Relaxed crystal structures

Co3Mn3W2O12 (P1), relaxed in r2SCAN+U:
{"group": "P1", "cell": {"a": 5.229, "b": 7.659, "c": 5.585, "alpha": 84.88, "beta": 90, "gamma": 90.03}, "sites": [["W", "1a", 0, 0, 0], ["W", "1a", 0.4994, 0.494, 0.5015], ["Co", "1a", -0.0019, 0.2856, 0.5774], ["Co", "1a", 0.5021, 0.7837, 0.0759], ["Co", "1a", 0.5002, 0.2906, 0.0873], ["Mn", "1a", 0.0005, 0.5053, 0.0182], ["Mn", "1a", 0.4993, 0.0061, 0.517], ["Mn", "1a", -0.0012, 0.7871, 0.5813], ["O", "1a", 0.8586, 0.2257, 0.9665], ["O", "1a", 0.3711, 0.7227, 0.4668], ["O", "1a", 0.309, 0.0533, 0.1453], ["O", "1a", 0.8139, 0.5418, 0.6432], ["O", "1a", 0.818, 0.9143, 0.2747], ["O", "1a", 0.3256, 0.4108, 0.782], ["O", "1a", 0.1463, 0.0489, 0.6725], ["O", "1a", 0.6451, 0.5445, 0.1691], ["O", "1a", 0.1416, 0.7606, 0.9644], ["O", "1a", 0.6418, 0.258, 0.4534], ["O", "1a", 0.7109, 0.906, 0.8115], ["O", "1a", 0.2128, 0.4038, 0.3132]]}
